Relaxed structures: I4/mmm MoSi2(101) on P63/mmc Ru(10-11)

3 cells of MoSi2(101) on 3 of Ru(10-11), with [13-1] along [1-10-1]; the film is strained by +1.4% and −4.1% in the plane and +0.3% along its normal. The learned potential PET-MAD placed the film on the substrate, for up to three pairs of terminations. DFT then relaxed up to 6 Å on each side of the interface, with the rest of the substrate held and the rest of the film rigid, and the same atoms of each slab alone.

The interface (12 Mo, 36 Ru and 24 Si atoms), relaxed in r2SCAN+rVV10:
72
Lattice="-4.0487 -4.8653 0 4.0487 -4.8653 0 0 0 35.84" pbc="T T F"
Ru -2.7 -5.038 6.57
Ru -0.001 -5.038 6.57
Ru 2.698 -5.038 6.57
Ru -1.35 -7.259 6.854
Ru 1.35 -7.259 6.854
Ru 0 -2.393 6.854
Ru -0.002 -8.813 8.526
Ru -1.352 -3.947 8.526
Ru 1.348 -3.947 8.526
Ru -2.7 -6.187 8.83
Ru 0 -6.187 8.83
Ru 2.699 -6.187 8.83
Ru -1.35 -7.674 10.579
Ru 1.349 -7.674 10.579
Ru -0.001 -2.808 10.579
Ru -1.35 -5.054 10.916
Ru 1.349 -5.054 10.916
Ru -0.001 -0.188 10.916
Ru 0.003 -6.551 12.597
Ru -1.354 -1.686 12.633
Ru 1.353 -1.683 12.635
Ru -2.701 -3.926 12.944
Ru 0.005 -3.935 12.938
Ru 2.704 -3.928 12.938
Ru -1.354 -5.372 14.636
Ru 0.007 -0.553 14.644
Ru 1.357 -5.399 14.657
Ru -0.044 -7.685 14.975
Ru -1.304 -2.811 15.066
Ru 1.34 -2.821 15.067
Ru 2.752 -4.376 16.727
Ru -2.749 -4.303 16.654
Ru 1.26 -6.576 16.885
Ru -1.273 -6.515 16.924
Ru 0.049 -4.276 16.875
Ru 0.074 -1.691 17.131
Si 2.167 -3.083 18.619
Si -1.654 -4.652 18.667
Si 2.399 -6.293 18.81
Mo 0.015 -9.519 19.478
Mo 0.012 -6.28 19.523
Mo 0 -3.053 19.664
Si -2.328 -6.279 20.551
Si 1.721 -4.662 20.578
Si -2.347 -3.063 20.56
Si -0.603 -7.904 21.488
Si -0.6 -4.684 21.537
Si -0.595 -1.415 21.536
Mo 1.121 -6.291 22.517
Mo -2.933 -4.668 22.511
Mo 1.125 -3.046 22.529
Si -1.201 -6.294 23.527
Si 2.848 -4.664 23.528
Si -1.203 -3.048 23.53
Si 0.534 -7.911 24.505
Si 0.534 -4.668 24.505
Si 0.534 -1.424 24.505
Mo 2.264 -6.29 25.473
Mo -1.785 -4.669 25.473
Mo 2.264 -3.047 25.473
Si -0.062 -9.531 26.505
Si -0.062 -6.288 26.505
Si -0.062 -3.044 26.505
Si -2.382 -6.29 27.48
Si 1.667 -4.668 27.48
Si -2.382 -3.047 27.48
Mo -0.684 -7.913 28.393
Mo -0.684 -4.669 28.393
Mo -0.684 -1.426 28.393
Si 1.024 -6.291 29.31
Si -3.025 -4.669 29.31
Si 1.024 -3.047 29.31

The strained slab of I4/mmm MoSi2(101) alone (12 Mo and 24 Si atoms), relaxed in r2SCAN+rVV10:
36
Lattice="-4.0487 -4.8653 0 4.0487 -4.8653 0 0 0 24" pbc="T T F"
Si 2.42 -6.298 6.7
Si -1.629 -4.677 6.7
Si 2.42 -3.055 6.7
Mo 0.063 -9.542 7.601
Mo 0.063 -6.298 7.601
Mo 0.063 -3.055 7.601
Si -2.293 -6.298 8.519
Si 1.755 -4.677 8.519
Si -2.293 -3.055 8.519
Si -0.564 -7.92 9.486
Si -0.565 -4.677 9.486
Si -0.565 -1.433 9.486
Mo 1.163 -6.298 10.523
Mo -2.885 -4.676 10.523
Mo 1.163 -3.055 10.523
Si -1.162 -6.298 11.503
Si 2.886 -4.676 11.503
Si -1.162 -3.054 11.503
Si 0.575 -7.919 12.492
Si 0.575 -4.675 12.492
Si 0.575 -1.432 12.492
Mo 2.305 -6.298 13.46
Mo -1.744 -4.676 13.46
Mo 2.305 -3.054 13.46
Si -0.021 -9.539 14.491
Si -0.021 -6.295 14.491
Si -0.021 -3.052 14.491
Si -2.341 -6.298 15.466
Si 1.708 -4.676 15.466
Si -2.341 -3.054 15.466
Mo -0.643 -7.92 16.38
Mo -0.643 -4.677 16.38
Mo -0.643 -1.433 16.38
Si 1.065 -6.298 17.297
Si -2.984 -4.676 17.297
Si 1.065 -3.055 17.297
